Relaxed structures: amorphous Ta86Si14 oxide

A learned potential made each cell by melting and quenching, and DFT then relaxed it at 0 K.

A cell of the glass, with its volume free (O68Si4Ta24), relaxed in r2SCAN+rVV10:
96
Lattice="11.1394 0 0 0 11.1394 0 0 0 11.1394" pbc="T T T"
O 1.801 8.457 0.001
O 0.674 2.09 0.273
O 9.634 6.356 0.442
O 4.932 1.905 0.68
O 7.133 6.946 0.704
O 6.255 9.469 0.767
Ta 5.456 7.47 1.089
Ta 4.982 3.697 1.206
O 3.034 3.83 1.326
Ta 4.224 0.241 1.415
O 7.944 0.781 1.393
O 6.954 3.634 1.401
O 0.985 10.82 1.419
Ta 8.516 2.711 1.686
Ta 2.497 5.605 1.721
O 0.616 5.682 1.738
O 4.672 5.811 1.729
Ta 1.591 9.054 1.701
Si 10.137 5.735 1.864
Ta 1.044 1.492 2.029
O 9.614 4.243 2.084
O 2.916 1.326 2.22
O 8.609 8.958 2.314
Ta 7.34 10.415 2.255
O 10.215 1.457 2.365
O 3.27 9.829 2.355
O 2.682 7.466 2.516
O 5.593 0.023 2.599
O 0.066 8.608 2.721
O 5.423 8.154 2.834
O 9.633 6.65 3.118
O 5.017 3.319 3.181
Si 9.718 8.269 3.283
O 0.842 2.939 3.387
O 8.457 2.562 3.696
O 2.416 5.004 3.691
Ta 3.835 8.28 4.045
O 7.796 10.774 4.035
O 0.827 0.597 4.116
Ta 10.164 2.065 4.231
O 5.313 0.855 4.818
O 9.495 8.84 4.803
O 2.907 2.104 4.856
Ta 4.884 2.654 4.874
Ta 1.869 3.855 4.976
O 2.219 8.752 5.026
O 4.775 9.516 5.021
O 4.133 6.757 5.089
O 10.788 3.636 5.324
O 9.693 0.766 5.481
O 6.567 3.305 5.627
Ta 1.723 0.696 5.784
O 3.811 4.044 5.796
Ta 8.553 10.228 5.772
O 6.907 9.436 6.176
Ta 5.393 10.769 6.344
O 1.834 5.177 6.423
O 3.227 10.877 6.426
O 7.292 0.553 6.706
O 1.104 2.259 6.703
Ta 3.721 5.827 6.726
O 0.653 10.549 6.695
Ta 1.707 8.968 6.905
O 0.283 7.718 6.957
O 5.577 5.431 7.09
O 5.115 1.646 7.151
Ta 6.876 2.365 7.189
O 8.892 2.748 7.301
Ta 10.61 3.37 7.314
O 3.136 7.593 7.389
O 10.472 5.2 7.558
O 9.177 10.008 7.684
Si 10.974 6.645 8.095
O 5.085 10.04 8.144
O 6.605 3.425 8.742
O 3.855 5.797 8.768
O 2.043 9.122 8.79
O 9.694 7.18 8.9
Ta 5.819 5.122 8.983
O 11.074 2.834 9.063
O 1.115 6.48 9.077
O 7.293 6.123 9.402
O 7.289 8.724 9.505
Ta 8.76 10.345 9.459
Ta 2.694 7.41 9.561
O 7.071 0.078 9.74
O 10.034 0.555 9.894
Ta 5.679 9.823 9.894
Si 10.562 2.029 10.367
Ta 8.537 7.333 10.385
O 4.653 8.013 10.431
O 5.155 4.554 10.662
O 9.375 9.084 10.732
O 4.193 10.705 10.773
O 9.278 2.72 11.058
O 2.733 6.22 11.111
